Relaxed point defects in CdTiO3 (R-3)

Each is one defect in a periodic cell, named by the atoms that it adds and removes. Nearby atoms may have rearranged, and its site needn't be the most stable one. Unless it was free, the lattice is the bulk crystal's, which may come from another functional.

Cd in place of one O atom (Cd17O47Ti16, charge +3, atomic moments summing to 0.6 μB), loosely relaxed in r2SCAN:
80
Lattice="-5.247 -9.0881 0 -10.494 0 0 -5.247 -3.0294 -9.9121" pbc="T T T"
Ti -15.686 -9.079 -9.653
Ti -7.862 -4.535 -9.682
Ti -10.457 -9.135 -9.617
O -12.102 -5.924 -8.918
O -14.619 -10.35 -8.778
O -17.362 -9.369 -8.793
O -12.096 -9.416 -8.763
O -15.114 -7.502 -8.779
O -9.837 -7.527 -8.828
O -6.775 -5.842 -8.809
O -14.662 -4.803 -8.788
O -9.533 -4.843 -8.833
O -12.446 -3.03 -8.849
O -7.288 -2.997 -8.781
O -9.377 -10.425 -8.738
Cd -10.365 -2.987 -7.957
Cd -13.092 -7.668 -7.914
Cd -7.817 -7.581 -7.904
Cd -5.26 -3.044 -7.92
Cd -12.696 -4.561 -7.219
Cd -13.108 -10.62 -6.964
Cd -15.77 -6.057 -6.968
Cd -10.356 -6.095 -7.005
Cd -18.366 -10.531 -6.919
O -8.847 -8.76 -6.065
O -16.789 -7.807 -6.079
O -11.57 -7.688 -6.054
O -8.396 -6.119 -6.084
O -6.206 -4.231 -6.074
O -8.987 -3.262 -6.062
O -16.325 -10.715 -6.034
O -11.107 -10.603 -6.038
O -14.052 -8.807 -6.04
O -14.133 -3.252 -5.954
O -13.799 -6.021 -5.902
Ti -15.747 -9.056 -5.212
Ti -10.482 -8.997 -5.184
Ti -7.845 -4.579 -5.195
Ti -5.341 -2.899 -4.76
Ti -13.143 -7.576 -4.705
Ti -7.857 -7.579 -4.7
Ti -13.397 -4.556 -4.654
Ti -10.358 -2.927 -4.664
O -12.101 -3.34 -4.004
O -6.811 -8.914 -3.871
O -14.805 -7.848 -3.861
O -9.519 -7.792 -3.852
O -7.238 -5.99 -3.873
O -9.429 -4.363 -3.879
O -6.939 -3.252 -3.878
O -4.638 -1.402 -3.869
O -12.026 -8.794 -3.84
O -9.84 -1.437 -3.802
O -12.59 -5.995 -3.685
O -4.35 -4.26 -3.64
Cd -7.79 -1.444 -3.014
Cd -10.49 -6.041 -2.898
Cd -2.617 -1.555 -2.927
Cd -5.283 -6.133 -2.833
Cd -15.749 -9.108 -2.013
Cd -10.439 -9.057 -2.017
Cd -7.855 -4.546 -2.043
Cd -13.091 -4.6 -1.697
O -13.691 -9.137 -1.151
O -8.857 -2.752 -1.182
O -6.268 -1.738 -1.176
O -8.443 -9.148 -1.091
O -11.42 -7.301 -1.077
O -6.169 -7.349 -1.059
O -14.173 -6.343 -1.059
O -8.889 -6.261 -1.082
O -11.029 -4.59 -1.085
O -5.851 -4.644 -1.072
O -3.575 -2.763 -1.139
O -11.546 -1.744 -1.102
Ti -5.232 -3.076 -0.265
Ti -13.05 -7.582 -0.189
Ti -7.839 -7.578 -0.233
Ti -10.49 -3.023 -0.195
Ti -7.876 -1.543 -0.065

Cd in place of one Ti atom (Cd17O48Ti15, charge -2), relaxed in r2SCAN:
80
Lattice="-5.247 -9.0881 0 -10.494 0 0 -5.247 -3.0294 -9.9121" pbc="T T T"
Ti -10.478 -9.086 -9.669
Ti -13.124 -4.56 -9.666
Ti -7.883 -4.53 -9.667
Ti -15.743 -9.09 -9.641
O -14.683 -10.399 -8.797
O -9.434 -10.414 -8.817
O -17.405 -9.348 -8.794
O -12.151 -9.334 -8.832
O -15.132 -7.517 -8.8
O -9.877 -7.519 -8.81
O -12.064 -5.859 -8.805
O -6.83 -5.857 -8.833
O -14.794 -4.798 -8.813
O -9.534 -4.797 -8.803
O -12.498 -2.986 -8.833
O -7.248 -2.962 -8.82
Cd -13.106 -7.585 -7.857
Cd -7.864 -7.556 -7.854
Cd -10.508 -3.031 -7.854
Cd -5.246 -3.028 -7.791
Cd -18.375 -10.602 -6.965
Cd -13.112 -10.612 -6.966
Cd -10.495 -6.058 -6.951
Cd -15.733 -6.048 -6.966
O -11.077 -10.51 -6.2
O -6.355 -4.339 -6.207
O -14.056 -3.33 -6.201
O -16.359 -10.64 -6.071
O -14.088 -8.843 -6.078
O -8.801 -8.808 -6.083
O -16.776 -7.775 -6.076
O -11.554 -7.758 -6.067
O -13.721 -6.15 -6.082
O -8.497 -6.127 -6.059
O -11.433 -4.288 -6.062
O -8.958 -3.213 -6.081
Ti -15.739 -9.086 -5.199
Ti -10.463 -9.094 -5.205
Ti -13.135 -4.569 -5.204
Ti -7.878 -4.511 -5.203
Ti -13.083 -7.578 -4.73
Ti -7.885 -7.538 -4.728
Ti -10.514 -3.056 -4.724
Cd -5.25 -3.031 -4.587
O -12.069 -8.904 -3.875
O -6.8 -8.848 -3.855
O -14.756 -7.862 -3.853
O -9.518 -7.711 -3.893
O -12.409 -6.076 -3.899
O -7.236 -5.997 -3.878
O -9.552 -4.388 -3.892
O -12.172 -3.271 -3.873
O -9.922 -1.461 -3.855
O -3.987 -4.565 -3.77
O -7.211 -3.351 -3.769
O -4.545 -1.169 -3.774
Cd -10.494 -6.059 -2.879
Cd -5.252 -6.093 -2.941
Cd -7.898 -1.489 -2.94
Cd -2.589 -1.5 -2.941
Cd -15.741 -9.088 -2.055
Cd -10.5 -9.071 -2.033
Cd -7.882 -4.555 -2.03
Cd -13.099 -4.547 -2.032
O -13.729 -9.146 -1.104
O -8.473 -9.125 -1.084
O -11.446 -7.323 -1.076
O -6.204 -7.313 -1.111
O -14.159 -6.278 -1.087
O -8.921 -6.248 -1.077
O -11.115 -4.601 -1.072
O -5.837 -4.599 -1.094
O -8.85 -2.77 -1.085
O -3.592 -2.752 -1.097
O -11.551 -1.714 -1.108
O -6.312 -1.731 -1.095
Ti -13.123 -7.587 -0.226
Ti -7.854 -7.572 -0.23
Ti -10.502 -3.015 -0.226
Ti -5.245 -3.028 -0.241

Ti in place of one O atom (Cd16O47Ti17, charge +2), loosely relaxed in r2SCAN:
80
Lattice="-5.247 -9.0881 0 -10.494 0 0 -5.247 -3.0294 -9.9121" pbc="T T T"
Ti -10.506 -9.102 -9.679
Ti -7.866 -4.569 -9.718
Ti -15.737 -9.123 -9.636
O -9.504 -4.856 -8.86
O -14.699 -10.435 -8.799
O -9.418 -10.395 -8.798
O -12.147 -9.433 -8.813
O -17.427 -9.307 -8.797
O -15.094 -7.535 -8.822
O -9.946 -7.539 -8.834
O -6.799 -5.883 -8.834
O -12.101 -5.815 -8.774
O -7.313 -3.004 -8.826
O -14.727 -4.813 -8.682
O -12.522 -3.027 -8.689
Cd -13.04 -7.659 -7.931
Cd -7.997 -7.497 -7.881
Cd -5.327 -2.972 -7.937
Cd -10.391 -3.094 -7.849
Ti -13.068 -4.534 -7.493
Cd -13.12 -10.594 -7.004
Cd -18.299 -10.471 -6.952
Cd -15.817 -6.129 -6.995
Cd -10.623 -5.67 -6.537
O -13.682 -6.038 -6.19
O -14.073 -3.273 -6.214
O -11.096 -10.642 -6.074
O -14.061 -8.803 -6.077
O -8.835 -8.78 -6.062
O -16.829 -7.818 -6.079
O -11.535 -7.743 -6.07
O -8.482 -6.098 -6.052
O -6.178 -4.28 -6.093
O -16.279 -10.683 -6.028
O -8.87 -3.201 -5.999
Ti -10.48 -9.052 -5.225
Ti -15.74 -9.037 -5.203
Ti -7.803 -4.58 -5.186
Ti -13.154 -4.573 -4.955
Ti -13.097 -7.621 -4.757
Ti -5.262 -2.984 -4.776
Ti -7.882 -7.586 -4.696
Ti -10.321 -2.916 -4.672
O -12.056 -3.317 -4.011
O -12.05 -8.862 -3.867
O -6.807 -8.9 -3.867
O -14.786 -7.795 -3.916
O -9.541 -7.822 -3.85
O -7.239 -6.005 -3.87
O -4.21 -4.331 -3.875
O -6.846 -3.287 -3.867
O -4.598 -1.456 -3.91
O -12.512 -6.028 -3.833
O -9.389 -4.338 -3.842
O -9.822 -1.408 -3.79
Cd -7.782 -1.517 -2.971
Cd -5.251 -6.066 -2.899
Cd -10.476 -6.046 -2.892
Cd -2.599 -1.564 -2.947
Cd -15.746 -9.095 -2.021
Cd -10.464 -9.076 -2.036
Cd -7.864 -4.563 -2.018
Cd -13.118 -4.575 -1.925
O -8.452 -9.176 -1.142
O -13.709 -9.106 -1.13
O -11.454 -7.329 -1.056
O -6.215 -7.332 -1.121
O -14.178 -6.297 -1.111
O -8.932 -6.284 -1.09
O -11.093 -4.612 -1.105
O -5.863 -4.618 -1.102
O -8.867 -2.771 -1.136
O -3.597 -2.799 -1.143
O -11.542 -1.762 -1.127
O -6.278 -1.731 -1.139
Ti -7.873 -7.61 -0.27
Ti -13.127 -7.539 -0.208
Ti -10.514 -3.08 -0.222
Ti -5.221 -3.056 -0.187
Ti -7.874 -1.524 -0.006

Ti in place of one O atom (Cd16O47Ti17, charge +4), loosely relaxed in r2SCAN:
80
Lattice="-5.247 -9.0881 0 -10.494 0 0 -5.247 -3.0294 -9.9121" pbc="T T T"
Ti -10.533 -9.118 -9.669
Ti -7.875 -4.549 -9.703
Ti -15.719 -9.14 -9.624
O -14.708 -10.445 -8.785
O -9.421 -10.397 -8.791
O -12.155 -9.435 -8.794
O -17.442 -9.325 -8.805
O -15.101 -7.53 -8.813
O -9.965 -7.524 -8.824
O -6.781 -5.876 -8.824
O -12.177 -5.733 -8.793
O -9.514 -4.848 -8.846
O -7.325 -2.999 -8.812
O -14.662 -4.785 -8.691
O -12.559 -3.125 -8.705
Cd -13.03 -7.636 -7.955
Cd -8.002 -7.492 -7.88
Cd -5.349 -2.957 -7.942
Cd -10.416 -3.1 -7.836
Ti -13.184 -4.523 -7.543
Cd -13.128 -10.576 -6.997
Cd -15.813 -6.152 -6.966
Cd -18.274 -10.453 -6.95
Cd -10.655 -5.659 -6.504
O -13.645 -5.938 -6.202
O -13.875 -3.327 -6.204
O -11.073 -10.675 -6.068
O -14.063 -8.771 -6.085
O -8.834 -8.776 -6.08
O -16.843 -7.834 -6.09
O -11.538 -7.747 -6.083
O -8.483 -6.09 -6.068
O -6.128 -4.276 -6.076
O -16.273 -10.691 -6.022
O -8.852 -3.185 -5.983
Ti -15.75 -9.037 -5.202
Ti -10.458 -9.043 -5.24
Ti -7.804 -4.596 -5.211
Ti -13.092 -7.643 -4.773
Ti -13.149 -4.572 -4.801
Ti -7.874 -7.584 -4.704
Ti -5.308 -2.967 -4.745
Ti -10.317 -2.928 -4.675
O -12.058 -3.316 -3.953
O -12.041 -8.855 -3.874
O -6.805 -8.891 -3.867
O -14.777 -7.789 -3.921
O -9.542 -7.823 -3.871
O -7.234 -6.004 -3.883
O -9.381 -4.345 -3.853
O -4.594 -1.452 -3.911
O -12.49 -6.036 -3.841
O -4.19 -4.313 -3.831
O -6.84 -3.308 -3.837
O -9.855 -1.406 -3.783
Cd -7.803 -1.513 -3.135
Cd -10.459 -6.05 -2.887
Cd -5.258 -6.082 -2.892
Cd -2.603 -1.545 -2.936
Cd -10.444 -9.051 -2.057
Cd -15.778 -9.09 -2.026
Cd -7.856 -4.605 -2.028
Cd -13.121 -4.566 -1.834
O -6.268 -1.743 -1.213
O -8.448 -9.182 -1.133
O -13.73 -9.111 -1.127
O -11.461 -7.342 -1.05
O -6.221 -7.325 -1.104
O -14.185 -6.301 -1.11
O -8.947 -6.293 -1.075
O -11.088 -4.621 -1.107
O -5.871 -4.617 -1.08
O -8.864 -2.795 -1.149
O -3.608 -2.792 -1.12
O -11.54 -1.768 -1.112
Ti -7.881 -7.616 -0.255
Ti -7.827 -1.544 -0.269
Ti -13.127 -7.505 -0.196
Ti -10.559 -3.107 -0.214
Ti -5.19 -3.081 -0.152

Ti in place of one O atom (Cd16O47Ti17, charge +6), loosely relaxed in r2SCAN:
80
Lattice="-5.247 -9.0881 0 -10.494 0 0 -5.247 -3.0294 -9.9121" pbc="T T T"
Ti -15.693 -9.112 -9.669
Ti -10.512 -9.147 -9.661
Ti -7.844 -4.522 -9.696
O -9.839 -7.525 -8.885
O -9.543 -4.87 -8.859
O -14.639 -10.353 -8.779
O -9.383 -10.403 -8.776
O -17.384 -9.406 -8.801
O -12.102 -9.448 -8.759
O -15.16 -7.491 -8.795
O -6.786 -5.865 -8.837
O -7.361 -3.002 -8.773
O -14.742 -4.713 -8.667
O -12.202 -5.728 -8.576
O -12.511 -3.176 -8.626
Cd -13.122 -7.706 -7.967
Cd -10.379 -3.02 -7.994
Cd -7.836 -7.601 -7.939
Cd -5.402 -2.861 -7.892
Ti -13.362 -4.543 -7.532
Cd -10.39 -6.191 -7.092
Cd -13.193 -10.606 -6.931
Cd -18.272 -10.465 -6.911
Cd -15.884 -6.101 -6.94
O -13.897 -3.314 -6.159
O -8.857 -8.766 -6.1
O -14.051 -8.741 -6.076
O -16.829 -7.841 -6.102
O -11.548 -7.724 -6.073
O -8.445 -6.118 -6.118
O -13.576 -5.871 -6.143
O -9.047 -3.307 -6.095
O -16.256 -10.707 -6.023
O -11.149 -10.65 -6.027
O -6.178 -4.242 -6.041
Ti -15.733 -9.023 -5.2
Ti -10.457 -9.036 -5.211
Ti -7.894 -4.614 -5.219
Ti -13.08 -7.596 -4.751
Ti -7.865 -7.592 -4.718
Ti -13.308 -4.528 -4.715
Ti -5.425 -2.932 -4.708
Ti -10.316 -2.871 -4.643
O -12.07 -3.315 -4.052
O -6.788 -8.885 -3.872
O -14.776 -7.776 -3.922
O -9.522 -7.828 -3.875
O -7.263 -5.99 -3.91
O -9.412 -4.348 -3.881
O -4.622 -1.434 -3.896
O -12.027 -8.788 -3.847
O -12.547 -5.979 -3.787
O -4.305 -4.277 -3.755
O -6.969 -3.242 -3.836
O -9.822 -1.379 -3.77
Cd -7.792 -1.41 -3.055
Cd -2.597 -1.526 -2.958
Cd -10.464 -6.063 -2.935
Cd -5.308 -6.115 -2.884
Cd -10.413 -9.025 -2.056
Cd -7.877 -4.581 -2.054
Cd -15.75 -9.079 -2.007
Cd -13.078 -4.648 -1.81
O -3.536 -2.812 -1.192
O -13.677 -9.156 -1.088
O -8.437 -9.172 -1.108
O -11.441 -7.331 -1.058
O -6.194 -7.328 -1.079
O -14.183 -6.349 -1.115
O -8.924 -6.285 -1.092
O -11.044 -4.605 -1.138
O -5.881 -4.626 -1.077
O -11.533 -1.736 -1.104
O -6.208 -1.749 -1.149
O -8.808 -2.803 -1.045
Ti -5.083 -3.117 -0.301
Ti -7.869 -7.593 -0.244
Ti -13.11 -7.514 -0.195
Ti -10.557 -3.093 -0.228
Ti -7.753 -1.55 -0.201

Ti in place of one O atom (Cd16O47Ti17, charge +3, atomic moments summing to 0.9 μB), loosely relaxed in r2SCAN:
80
Lattice="-5.247 -9.0881 0 -10.494 0 0 -5.247 -3.0294 -9.9121" pbc="T T T"
Ti -10.518 -9.11 -9.673
Ti -7.871 -4.556 -9.709
Ti -15.727 -9.13 -9.632
O -9.508 -4.853 -8.853
O -14.7 -10.437 -8.793
O -9.419 -10.397 -8.798
O -12.149 -9.433 -8.803
O -17.433 -9.318 -8.803
O -15.1 -7.534 -8.816
O -9.948 -7.532 -8.835
O -6.791 -5.879 -8.83
O -12.131 -5.788 -8.785
O -7.314 -3.002 -8.819
O -14.697 -4.806 -8.692
O -12.537 -3.066 -8.7
Cd -13.038 -7.65 -7.943
Cd -7.996 -7.497 -7.878
Cd -5.325 -2.977 -7.943
Cd -10.404 -3.093 -7.848
Ti -13.109 -4.539 -7.521
Cd -13.119 -10.589 -7.001
Cd -18.294 -10.471 -6.953
Cd -15.81 -6.136 -6.984
Cd -10.637 -5.664 -6.522
O -13.666 -5.992 -6.185
O -13.989 -3.302 -6.202
O -11.079 -10.66 -6.075
O -14.06 -8.789 -6.081
O -8.832 -8.779 -6.069
O -16.834 -7.822 -6.085
O -11.535 -7.745 -6.077
O -8.485 -6.095 -6.059
O -6.159 -4.278 -6.085
O -16.28 -10.686 -6.024
O -8.866 -3.195 -5.994
Ti -15.746 -9.037 -5.205
Ti -10.469 -9.046 -5.231
Ti -7.805 -4.588 -5.198
Ti -13.167 -4.574 -4.865
Ti -13.096 -7.635 -4.766
Ti -5.288 -2.97 -4.766
Ti -7.877 -7.584 -4.701
Ti -10.321 -2.922 -4.675
O -12.065 -3.317 -3.987
O -12.046 -8.861 -3.873
O -6.804 -8.895 -3.867
O -14.78 -7.792 -3.919
O -9.54 -7.825 -3.859
O -7.239 -6.002 -3.875
O -6.845 -3.291 -3.859
O -4.598 -1.455 -3.909
O -12.505 -6.029 -3.835
O -9.389 -4.34 -3.848
O -4.205 -4.321 -3.848
O -9.836 -1.408 -3.791
Cd -7.792 -1.513 -3.036
Cd -5.257 -6.077 -2.894
Cd -10.467 -6.049 -2.89
Cd -2.602 -1.552 -2.941
Cd -15.76 -9.093 -2.025
Cd -10.456 -9.067 -2.043
Cd -7.863 -4.579 -2.023
Cd -13.116 -4.568 -1.868
O -6.28 -1.733 -1.163
O -8.45 -9.177 -1.136
O -13.715 -9.108 -1.135
O -11.456 -7.333 -1.057
O -6.215 -7.329 -1.114
O -14.18 -6.298 -1.112
O -8.937 -6.287 -1.084
O -11.087 -4.615 -1.107
O -5.867 -4.617 -1.095
O -8.868 -2.776 -1.143
O -3.604 -2.791 -1.136
O -11.541 -1.765 -1.121
Ti -7.874 -7.61 -0.264
Ti -13.125 -7.521 -0.203
Ti -10.537 -3.091 -0.216
Ti -5.206 -3.069 -0.175
Ti -7.86 -1.531 -0.123

Ti in place of one O atom (Cd16O47Ti17, charge +5, atomic moments summing to 0.6 μB), loosely relaxed in r2SCAN:
80
Lattice="-5.247 -9.0881 0 -10.494 0 0 -5.247 -3.0294 -9.9121" pbc="T T T"
Ti -7.858 -4.536 -9.691
Ti -15.707 -9.125 -9.646
Ti -10.522 -9.119 -9.645
O -14.676 -10.406 -8.786
O -9.402 -10.387 -8.767
O -12.132 -9.451 -8.769
O -17.412 -9.366 -8.798
O -15.134 -7.508 -8.8
O -9.949 -7.496 -8.796
O -6.786 -5.874 -8.827
O -9.537 -4.846 -8.847
O -7.338 -3.005 -8.788
O -12.203 -5.739 -8.712
O -14.702 -4.744 -8.677
O -12.546 -3.141 -8.7
Cd -13.085 -7.68 -7.968
Cd -7.925 -7.557 -7.918
Cd -10.42 -3.052 -7.898
Cd -5.37 -2.908 -7.911
Ti -13.267 -4.545 -7.542
Cd -13.158 -10.595 -6.964
Cd -15.851 -6.124 -6.95
Cd -18.275 -10.461 -6.925
Cd -10.506 -5.947 -6.897
O -13.603 -5.91 -6.187
O -13.881 -3.322 -6.19
O -14.055 -8.76 -6.081
O -8.841 -8.771 -6.086
O -16.832 -7.843 -6.097
O -11.546 -7.746 -6.088
O -8.446 -6.109 -6.099
O -6.153 -4.258 -6.053
O -16.264 -10.705 -6.026
O -11.109 -10.666 -6.042
O -8.945 -3.247 -6.042
Ti -15.739 -9.032 -5.201
Ti -10.454 -9.04 -5.224
Ti -7.852 -4.607 -5.211
Ti -13.082 -7.618 -4.765
Ti -13.223 -4.543 -4.768
Ti -7.863 -7.587 -4.709
Ti -5.373 -2.952 -4.719
Ti -10.319 -2.905 -4.661
O -12.069 -3.309 -3.992
O -6.792 -8.889 -3.867
O -12.026 -8.814 -3.859
O -14.773 -7.782 -3.926
O -9.527 -7.826 -3.872
O -7.245 -5.996 -3.889
O -9.398 -4.349 -3.868
O -4.607 -1.446 -3.898
O -12.517 -6.005 -3.82
O -4.244 -4.302 -3.805
O -6.91 -3.273 -3.829
O -9.841 -1.399 -3.78
Cd -7.8 -1.45 -3.102
Cd -10.458 -6.056 -2.918
Cd -5.277 -6.102 -2.876
Cd -2.603 -1.536 -2.938
Cd -10.426 -9.029 -2.053
Cd -15.771 -9.083 -2.015
Cd -7.865 -4.59 -2.038
Cd -13.093 -4.616 -1.832
O -6.231 -1.744 -1.185
O -8.439 -9.181 -1.119
O -13.704 -9.128 -1.134
O -11.457 -7.329 -1.054
O -6.202 -7.324 -1.079
O -14.188 -6.314 -1.09
O -8.932 -6.289 -1.083
O -11.062 -4.612 -1.123
O -5.87 -4.622 -1.068
O -8.838 -2.792 -1.101
O -3.573 -2.819 -1.138
O -11.539 -1.751 -1.102
Ti -7.873 -7.605 -0.249
Ti -13.119 -7.517 -0.187
Ti -10.556 -3.099 -0.22
Ti -5.141 -3.094 -0.224
Ti -7.786 -1.535 -0.247

Ti in place of one Cd atom (Cd15O48Ti17, charge +1, atomic moments summing to 0.9 μB), loosely relaxed in r2SCAN:
80
Lattice="-5.247 -9.0881 0 -10.494 0 0 -5.247 -3.0294 -9.9121" pbc="T T T"
Ti -15.745 -9.098 -9.652
Ti -13.135 -4.523 -9.655
Ti -10.495 -9.125 -9.645
Ti -7.844 -4.514 -9.639
O -9.585 -10.614 -8.788
O -14.677 -10.395 -8.802
O -17.421 -9.36 -8.807
O -12.184 -9.336 -8.818
O -9.898 -7.555 -8.793
O -15.15 -7.496 -8.816
O -6.797 -5.865 -8.81
O -12.077 -5.827 -8.795
O -9.495 -4.807 -8.784
O -12.476 -2.953 -8.825
O -7.05 -2.988 -8.755
O -14.859 -4.536 -8.75
Cd -13.123 -7.565 -7.882
Cd -7.87 -7.566 -7.881
Cd -10.485 -3.035 -7.871
Ti -5.228 -3.057 -7.771
Cd -18.368 -10.614 -6.988
Cd -13.105 -10.591 -6.984
Cd -15.752 -6.053 -6.979
Cd -10.495 -6.064 -6.981
O -11.012 -10.689 -6.192
O -6.223 -4.183 -6.201
O -14.231 -3.292 -6.176
O -8.81 -8.817 -6.078
O -11.544 -7.799 -6.074
O -13.731 -6.138 -6.073
O -8.464 -6.093 -6.07
O -11.469 -4.284 -6.07
O -8.942 -3.213 -6.068
O -16.365 -10.654 -6.034
O -14.082 -8.84 -6.043
O -16.786 -7.771 -6.04
Ti -15.743 -9.09 -5.173
Ti -10.467 -9.09 -5.231
Ti -13.123 -4.568 -5.225
Ti -7.886 -4.518 -5.227
Ti -13.117 -7.598 -4.712
Ti -7.852 -7.561 -4.71
Ti -10.518 -3.019 -4.706
Ti -5.239 -3.028 -4.744
O -12.04 -8.912 -3.882
O -9.53 -7.843 -3.868
O -12.518 -6.005 -3.871
O -7.25 -5.972 -3.882
O -9.428 -4.332 -3.867
O -4.206 -4.349 -3.901
O -12.186 -3.296 -3.871
O -6.901 -3.275 -3.905
O -4.621 -1.467 -3.906
O -6.818 -8.867 -3.83
O -14.764 -7.842 -3.829
O -9.898 -1.47 -3.83
Cd -10.494 -6.06 -2.947
Cd -5.249 -6.064 -2.914
Cd -7.868 -1.516 -2.92
Cd -2.619 -1.514 -2.909
Cd -15.736 -9.089 -1.992
Cd -10.473 -9.103 -2.038
Cd -13.156 -4.556 -2.041
Cd -7.864 -4.517 -2.034
O -13.693 -9.161 -1.124
O -11.446 -7.316 -1.109
O -6.215 -7.291 -1.125
O -8.93 -6.247 -1.102
O -11.121 -4.599 -1.116
O -5.852 -4.604 -1.087
O -3.582 -2.769 -1.085
O -11.571 -1.728 -1.115
O -6.296 -1.723 -1.091
O -8.474 -9.134 -1.016
O -14.17 -6.274 -1.024
O -8.845 -2.77 -1.011
Ti -10.551 -3.061 -0.257
Ti -13.082 -7.606 -0.246
Ti -7.859 -7.522 -0.244
Ti -5.243 -3.035 -0.23

Ti in place of one Cd atom (Cd37O114Ti39, charge +2), relaxed in r2SCAN:
190
Lattice="7.8705 10.6028 4.9561 13.1175 -1.5147 -4.9561 -5.247 12.1175 -4.9561" pbc="T T T"
O 8.71 9.165 -8.699
O 6.201 10.599 -8.701
O 8.699 12.053 -8.7
Ti 7.87 10.604 -7.817
Cd 7.849 7.558 -6.965
Cd 5.242 12.146 -6.965
Cd 10.519 12.111 -6.966
O 6.902 9.447 -6.226
O 9.358 10.346 -6.225
O 7.35 12.025 -6.224
O 6.811 5.835 -6.055
O 12.068 5.833 -6.054
O 4.656 7.528 -6.074
O 9.882 7.508 -6.081
O 1.64 9.355 -6.054
O 12.143 9.359 -6.074
O 4.182 10.411 -6.082
O 12.529 12.072 -6.054
O 4.27 13.907 -6.055
O 9.547 13.896 -6.081
O 6.813 14.928 -6.073
O 9.904 16.626 -6.054
O 9.534 4.8 -6.047
O 2.011 12.066 -6.047
O 12.065 14.948 -6.047
Ti 7.872 4.536 -5.188
Ti 13.119 4.546 -5.172
Ti 0 9.088 -5.172
Ti 5.239 9.105 -5.237
Ti 10.485 9.076 -5.237
Ti 2.614 13.638 -5.187
Ti 7.886 13.633 -5.237
Ti 13.125 13.64 -5.188
Ti 10.493 18.18 -5.172
Ti 7.871 10.605 -4.767
Ti 13.095 1.509 -4.698
Ti 10.496 6.05 -4.709
Ti 5.249 6.064 -4.701
Ti -2.617 10.628 -4.699
Ti 2.613 10.608 -4.709
Ti 13.113 10.606 -4.7
Ti 5.248 15.146 -4.7
Ti 10.501 15.156 -4.709
Ti 13.135 19.677 -4.699
O 11.101 7.649 -3.888
O 5.888 7.658 -3.892
O 3.695 9.285 -3.888
O 8.915 9.296 -3.927
O 6.214 10.355 -3.928
O 11.414 10.361 -3.891
O -1.989 12.195 -3.85
O 8.482 12.164 -3.927
O 6.309 13.796 -3.891
O 8.815 14.881 -3.887
O 14.179 18.349 -3.85
O 8.962 0.195 -3.847
O 11.423 1.271 -3.85
O 13.716 3.035 -3.815
O 8.47 3.079 -3.84
O 6.307 4.762 -3.839
O 11.556 4.759 -3.832
O 3.591 5.812 -3.84
O 8.84 5.798 -3.846
O 14.079 5.784 -3.831
O 0.591 7.638 -3.831
O -1.608 9.328 -3.815
O 14.161 9.296 -3.84
O 0.965 10.336 -3.833
O 3.223 12.168 -3.846
O 13.712 12.173 -3.839
O 1.052 13.849 -3.84
O 11.548 13.849 -3.845
O -1.691 14.865 -3.848
O 3.591 14.88 -3.839
O 14.088 14.888 -3.84
O 5.859 16.707 -3.84
O 11.09 16.72 -3.833
O 16.34 16.755 -3.848
O 8.941 18.393 -3.831
O 11.504 19.452 -3.815
Cd 5.249 3.04 -2.927
Cd 15.751 3.039 -2.922
Cd 10.482 3.056 -2.907
Cd -2.623 7.563 -2.922
Cd 2.621 7.578 -2.912
Cd 7.884 7.578 -2.916
Cd 13.117 7.573 -2.912
Cd 0.027 12.118 -2.907
Cd 5.243 12.107 -2.916
Cd 10.485 12.13 -2.916
Cd 15.732 12.117 -2.926
Cd 13.102 16.642 -2.907
Cd 2.63 16.657 -2.927
Cd 7.873 16.665 -2.912
Cd 10.483 21.213 -2.922
Cd 5.253 -0.021 -2.036
Cd 2.603 4.519 -2.003
Cd 7.868 4.546 -2.016
Cd 13.122 4.548 -2.005
Cd -0.001 9.085 -2.005
Cd 5.252 9.086 -2.049
Cd 10.495 9.096 -2.049
Cd 15.776 9.086 -2.003
Cd 2.625 13.636 -2.016
Cd 7.865 13.632 -2.049
Cd 13.119 13.633 -2.016
Cd 18.382 13.65 -2.036
Cd -0.024 18.185 -2.037
Cd 5.233 18.211 -2.003
Cd 10.491 18.181 -2.006
O 4.291 1.76 -1.114
O 6.797 2.831 -1.086
O -0.606 4.463 -1.055
O 4.628 4.483 -1.087
O 9.886 4.493 -1.082
O 1.659 6.303 -1.077
O 6.908 6.321 -1.098
O 12.16 6.325 -1.082
O 17.427 6.335 -1.056
O 4.19 7.373 -1.097
O 9.446 7.374 -1.094
O 14.701 7.377 -1.077
O 2.019 9.03 -1.082
O 7.266 9.038 -1.102
O 12.509 9.033 -1.097
O 4.285 10.856 -1.094
O 9.53 10.865 -1.102
O 14.794 10.857 -1.087
O 1.569 11.915 -1.082
O 6.816 11.912 -1.102
O 12.062 11.914 -1.097
O 17.321 11.927 -1.113
O 4.642 13.58 -1.097
O 9.881 13.585 -1.094
O 15.14 13.563 -1.085
O 1.674 15.421 -1.085
O 6.912 15.408 -1.097
O 12.155 15.407 -1.082
O 4.19 16.474 -1.087
O 9.432 16.46 -1.082
O 2 18.127 -1.114
O 7.249 18.135 -1.076
O 6.79 21.015 -1.055
O 1.565 2.794 -0.964
O 17.787 9.049 -0.963
O 4.259 19.971 -0.963
Ti 2.697 1.48 -0.243
Ti 5.246 6.065 -0.247
Ti 10.495 6.062 -0.224
Ti 2.623 10.604 -0.224
Ti 7.871 10.605 -0.234
Ti 13.115 10.602 -0.246
Ti 18.361 10.687 -0.242
Ti 5.251 15.148 -0.246
Ti 10.493 15.149 -0.225
Ti 2.554 19.647 -0.243
Ti 7.87 7.577 0.249
Ti 5.249 12.119 0.249
Ti 10.493 12.118 0.249
Ti 5.251 3.045 0.262
Ti 2.622 7.576 0.258
Ti 13.117 7.575 0.258
Ti 15.728 12.116 0.262
Ti 2.633 16.652 0.262
Ti 7.871 16.664 0.258
O 5.847 4.599 1.118
O 3.683 6.27 1.111
O 8.933 6.279 1.127
O 6.207 7.311 1.106
O 11.459 7.318 1.132
O 3.229 9.141 1.132
O 8.47 9.143 1.118
O 13.719 9.146 1.111
O 6.305 10.817 1.119
O 11.555 10.812 1.107
O 3.592 11.848 1.127
O 8.837 11.855 1.118
O 14.084 11.856 1.118
O 5.849 13.692 1.106
O 11.086 13.689 1.127
O 3.68 15.36 1.119
O 8.924 15.357 1.132
O 6.209 16.399 1.111
Cd 5.255 9.092 2.038
Cd 10.488 9.097 2.038
Cd 7.868 13.626 2.039
Cd 7.871 10.604 2.959
O 6.795 8.875 3.848
O 9.906 10.539 3.849
O 6.911 12.4 3.849
